Relaxed surfaces of Sr3ZrGe2O9 (P-3m1)

Miller indices refer to the conventional cell with roughly a = 5.5 Å, c = 6.8 Å. A slab's termination, or an adsorbate's site, needn't be the most stable one. Unless it was free, the lattice is the bulk crystal's, which may come from another functional.

A (10-10) slab (6 Ge, 27 O, 9 Sr and 3 Zr atoms), relaxed in r2SCAN:
45
Lattice="5.5238 0 0 0 6.8013 0 0 0 29.7513" pbc="T T F"
O 0.215 3.596 7.364
Sr 0.05 1.429 8.326
O 2.925 1.474 8.55
Ge 0.008 4.603 8.691
O 4.022 5.414 9.054
O 1.135 5.87 9.153
Zr 2.82 0.099 9.899
O 0.121 3.435 10.114
Sr 2.82 3.392 10.203
O 4.376 1.128 10.878
O 1.472 1.265 10.99
Ge 0.081 2.27 11.708
O 2.801 5.562 11.688
Sr 0.073 5.661 11.739
O 4.176 3.35 12.427
O 1.403 3.419 12.535
O 0.054 1.215 13.232
Sr 2.832 1.206 13.253
Ge 2.823 4.521 13.252
O 1.529 5.613 14.045
O 4.176 5.585 13.993
Zr 0.072 0 14.876
Sr 0.065 3.401 14.876
O 2.865 3.401 14.876
O 1.529 1.188 15.707
O 4.176 1.217 15.758
Ge 2.823 2.281 16.499
O 0.054 5.586 16.519
Sr 2.832 5.595 16.498
O 1.403 3.383 17.217
O 4.176 3.451 17.324
Sr 0.073 1.14 18.012
Ge 0.081 4.531 18.043
O 2.801 1.239 18.064
O 1.472 5.536 18.761
O 4.376 5.674 18.873
Sr 2.82 3.409 19.548
O 0.121 3.366 19.637
Zr 2.82 6.702 19.853
O 1.135 0.931 20.598
O 4.022 1.387 20.697
Ge 0.008 2.199 21.06
O 2.925 5.327 21.202
Sr 0.05 5.372 21.426
O 0.215 3.205 22.387

A (10-10) slab (6 Ge, 27 O, 9 Sr and 3 Zr atoms), relaxed in r2SCAN with the first 15 atoms held:
45
Lattice="5.5238 0 0 0 6.8013 0 0 0 29.0224" pbc="T T F"
O 1.381 3.401 12.484
O 4.143 3.401 12.484
O 0 1.215 13.213
Sr 2.762 1.23 13.281
Ge 2.762 4.505 13.281
O 1.44 5.586 14.044
O 4.084 5.586 14.044
Zr 0 0 14.876
Sr 0 3.401 14.876
O 2.762 3.401 14.876
O 1.44 1.215 15.707
O 4.084 1.215 15.707
Ge 2.762 2.296 16.47
O 0 5.586 16.539
Sr 2.762 5.571 16.47
O 0.786 3.521 7.406
O 4.738 3.521 7.406
Sr 0 1.346 8.383
O 2.762 1.461 8.57
Ge 0 4.566 8.71
O 1.3 5.67 9.127
O 4.224 5.67 9.127
Zr 2.762 0.112 9.931
O 0 3.42 10.101
Sr 2.762 3.413 10.162
O 1.308 1.222 10.944
O 4.216 1.222 10.944
Ge 0 2.282 11.717
O 2.762 5.57 11.72
Sr 0 5.675 11.738
O 1.381 3.416 17.265
O 4.143 3.416 17.265
O 2.762 1.242 18.032
Ge 0 4.524 18.04
Sr 0 1.176 18.056
O 1.305 5.614 18.812
O 4.219 5.614 18.812
Sr 2.762 3.39 19.534
O 0 3.438 19.668
Zr 2.762 6.738 19.815
O 1.287 1.158 20.576
O 4.237 1.158 20.576
Sr 0 5.558 21.113
Ge 0 2.272 21.232
O 2.762 5.326 21.186

A (01-12) slab (8 Ge, 36 O, 12 Sr and 4 Zr atoms), relaxed in r2SCAN with the first 22 atoms held:
60
Lattice="5.5238 0 0 0 11.7386 0 0 0 26.4867" pbc="T T F"
O 1.322 5.281 11.349
O 4.202 5.281 11.349
Zr 2.762 3.899 11.858
Sr 0 9.768 11.858
O 2.762 9.768 11.858
O 1.322 2.517 12.366
O 4.202 2.517 12.366
O 0 7.147 12.675
Sr 2.762 7.211 12.703
Ge 0 1.269 12.805
O 1.381 11.718 13.243
O 4.143 11.718 13.243
Ge 2.762 10.428 13.681
Sr 0 4.486 13.784
O 2.762 4.55 13.812
O 1.44 9.18 14.12
O 4.084 9.18 14.12
O 0 1.929 14.629
Sr 2.762 1.929 14.629
Zr 0 7.798 14.629
O 1.44 6.416 15.138
O 4.084 6.416 15.138
O 2.715 3.919 7.371
Ge 2.77 2.491 8.27
O 2.763 8.239 8.257
Sr 5.52 8.309 8.398
O 1.405 1.406 8.498
O 4.197 1.476 8.454
Sr 2.756 5.9 8.993
Zr 0 0.044 9.111
O 5.521 5.959 9.132
O 1.384 10.341 9.488
O 4.109 10.369 9.476
Sr 0.004 3.465 9.909
Ge 2.759 9.054 9.868
O 2.776 3.17 9.95
O 1.374 7.873 10.533
O 4.161 7.891 10.532
Ge 0 6.545 10.898
Sr 2.758 0.503 11.035
O 5.521 0.639 10.99
O 2.759 11.058 15.497
Sr 5.52 11.193 15.452
Ge 2.762 5.152 15.589
O 1.399 3.806 15.955
O 4.136 3.824 15.953
O 0.014 8.527 16.537
Ge 5.521 2.643 16.618
Sr 2.766 8.231 16.577
O 1.348 1.328 17.01
O 4.146 1.356 16.999
O 2.759 5.738 17.355
Zr 2.761 11.653 17.375
Sr 5.518 5.797 17.494
O 1.435 10.221 18.032
O 4.167 10.291 17.989
Sr 2.759 3.388 18.088
O 0.002 3.458 18.229
Ge 0.008 9.206 18.217
O 5.477 7.778 19.115
